Relaxed crystal structures

HfPdSn (F-43m), relaxed in PBE:
{"group": "F-43m", "cell": {"a": 6.366}, "sites": [["Hf", "4a", 0, 0, 0], ["Pd", "4c", 0.25, 0.25, 0.25], ["Sn", "4b", 0.5, 0.5, 0.5]]}

HfPtSn (F-43m), relaxed in PBE:
{"group": "F-43m", "cell": {"a": 6.387}, "sites": [["Hf", "4a", 0, 0, 0], ["Pt", "4c", 0.25, 0.25, 0.25], ["Sn", "4b", 0.5, 0.5, 0.5]]}

HfIrSn (P-62c), relaxed in PBE:
{"group": "P-62c", "cell": {"a": 7.372, "c": 7.355}, "sites": [["Hf", "6h", 0.6151, 0.0201, 0.25], ["Ir", "4f", "1/3", "2/3", 0.0397], ["Ir", "2b", 0, 0, 0.25], ["Sn", "6g", 0.2711, 0, 0]]}

Hf2Ni2Sn (P42/mnm), relaxed in PBE:
{"group": "P4_2/mnm", "cell": {"a": 7.085, "c": 6.78}, "sites": [["Hf", "4f", 0.3474, 0.3474, 0], ["Hf", "4g", 0.181, 0.819, 0], ["Ni", "8j", 0.1262, 0.1262, 0.2156], ["Sn", "4d", 0, 0.5, 0.25]]}

Hf2Ir2Sn (P4/mbm), relaxed in PBE:
{"group": "P4/mbm", "cell": {"a": 7.776, "c": 3.152}, "sites": [["Hf", "4g", 0.1599, 0.6599, 0], ["Ir", "4h", 0.3672, 0.8672, 0.5], ["Sn", "2b", 0, 0, 0.5]]}

Hf2Pt2Sn (P4/mbm), relaxed in PBE:
{"group": "P4/mbm", "cell": {"a": 7.571, "c": 3.42}, "sites": [["Hf", "4g", 0.1662, 0.6662, 0], ["Pt", "4h", 0.3698, 0.8698, 0.5], ["Sn", "2b", 0, 0, 0.5]]}

Rh2HfSn (Fm-3m), relaxed in PBE:
{"group": "Fm-3m", "cell": {"a": 6.505}, "sites": [["Hf", "4a", 0, 0, 0], ["Rh", "8c", 0.25, 0.25, 0.25], ["Sn", "4b", 0.5, 0.5, 0.5]]}

Hf2Ir2Sn (P3m1), relaxed in PBE:
{"group": "P3m1", "cell": {"a": 4.51, "c": 5.669}, "sites": [["Sn", "1a", 0, 0, 0], ["Ir", "1b", "1/3", "2/3", 0.1969], ["Hf", "1c", "2/3", "1/3", 0.3302], ["Ir", "1a", 0, 0, 0.5148], ["Hf", "1b", "1/3", "2/3", 0.6999]]}

Hf2Ir2Sn (P-3m1), relaxed in PBE:
{"group": "P-3m1", "cell": {"a": 4.541, "c": 5.693}, "sites": [["Sn", "1a", 0, 0, 0], ["Ir", "2d", "1/3", "2/3", 0.1958], ["Hf", "2d", "1/3", "2/3", 0.6628]]}

Hf2Ir2Sn (P3m1), relaxed in PBE:
{"group": "P3m1", "cell": {"a": 4.542, "c": 11.193}, "sites": [["Hf", "1a", 0, 0, 0.004], ["Ir", "1b", "1/3", "2/3", 0.0659], ["Sn", "1c", "2/3", "1/3", 0.1667], ["Hf", "1b", "1/3", "2/3", 0.3256], ["Ir", "1c", "2/3", "1/3", 0.4054], ["Sn", "1a", 0, 0, 0.4848], ["Hf", "1c", "2/3", "1/3", 0.644], ["Ir", "1a", 0, 0, 0.7475], ["Hf", "1b", "1/3", "2/3", 0.8185], ["Ir", "1c", "2/3", "1/3", 0.9008]]}

HfIrSn (F-43m), relaxed in PBE:
{"group": "F-43m", "cell": {"a": 6.373}, "sites": [["Hf", "4a", 0, 0, 0], ["Ir", "4c", 0.25, 0.25, 0.25], ["Sn", "4b", 0.5, 0.5, 0.5]]}

Ru2HfSn (Fm-3m), relaxed in PBE:
{"group": "Fm-3m", "cell": {"a": 6.448}, "sites": [["Hf", "4a", 0, 0, 0], ["Ru", "8c", 0.25, 0.25, 0.25], ["Sn", "4b", 0.5, 0.5, 0.5]]}

Hf5Os2Ir4Sn3 (R3m), relaxed in PBE:
{"group": "R3m", "cell": {"a": 4.554, "c": 44.756}, "sites": [["Hf", "3a", 0, 0, 0], ["Os", "3a", 0, 0, 0.6862], ["Hf", "3a", 0, 0, 0.378], ["Ir", "3a", 0, 0, 0.0611], ["Sn", "3a", 0, 0, 0.7522], ["Hf", "3a", 0, 0, 0.1251], ["Ir", "3a", 0, 0, 0.812], ["Sn", "3a", 0, 0, 0.4974], ["Hf", "3a", 0, 0, 0.871], ["Ir", "3a", 0, 0, 0.5613], ["Sn", "3a", 0, 0, 0.2456], ["Ir", "3a", 0, 0, 0.9378], ["Hf", "3a", 0, 0, 0.6236], ["Os", "3a", 0, 0, 0.3122]]}

Hf7Os4Ir5Sn4 (R3m), relaxed in PBE:
{"group": "R3m", "cell": {"a": 4.574, "c": 61.68}, "sites": [["Hf", "3a", 0, 0, 0], ["Os", "3a", 0, 0, 0.681], ["Hf", "3a", 0, 0, 0.3658], ["Ir", "3a", 0, 0, 0.0444], ["Sn", "3a", 0, 0, 0.7286], ["Hf", "3a", 0, 0, 0.0907], ["Ir", "3a", 0, 0, 0.772], ["Sn", "3a", 0, 0, 0.452], ["Hf", "3a", 0, 0, 0.8147], ["Ir", "3a", 0, 0, 0.4984], ["Sn", "3a", 0, 0, 0.1773], ["Ir", "3a", 0, 0, 0.8626], ["Hf", "3a", 0, 0, 0.5437], ["Ir", "3a", 0, 0, 0.2253], ["Sn", "3a", 0, 0, 0.9081], ["Os", "3a", 0, 0, 0.5904], ["Hf", "3a", 0, 0, 0.2716], ["Os", "3a", 0, 0, 0.954], ["Hf", "3a", 0, 0, 0.6361], ["Os", "3a", 0, 0, 0.3178]]}

HfOsIrSn (F-43m), relaxed in PBE:
{"group": "F-43m", "cell": {"a": 6.529}, "sites": [["Hf", "4a", 0, 0, 0], ["Ir", "4c", 0.25, 0.25, 0.25], ["Os", "4d", 0.75, 0.75, 0.75], ["Sn", "4b", 0.5, 0.5, 0.5]]}

Pt2HfSn (P63/mmc), relaxed in PBE:
{"group": "P6_3/mmc", "cell": {"a": 4.503, "c": 8.649}, "sites": [["Hf", "2c", "1/3", "2/3", 0.25], ["Pt", "4f", "1/3", "2/3", 0.5911], ["Sn", "2a", 0, 0, 0]]}
